Relaxed crystal structures

Sr2Ni3 (Cmce), relaxed in r2SCAN:
{"group": "Cmce", "cell": {"a": 5.007, "b": 10.372, "c": 7.715}, "sites": [["Sr", "8f", 0, 0.1563, 0.4079], ["Ni", "4a", 0, 0, 0], ["Ni", "8e", 0.25, 0.42, 0.25]]}

Sr2Ni3Si2 (Pmma), relaxed in r2SCAN:
{"group": "Pmma", "cell": {"a": 9.315, "b": 3.935, "c": 7.251}, "sites": [["Sr", "2a", 0, 0, 0], ["Sr", "2f", 0.25, 0.5, 0.3165], ["Ni", "2e", 0.25, 0, 0.6682], ["Ni", "4j", 0.0727, 0.5, 0.6414], ["Si", "2c", 0, 0, 0.5], ["Si", "2f", 0.25, 0.5, 0.853]]}
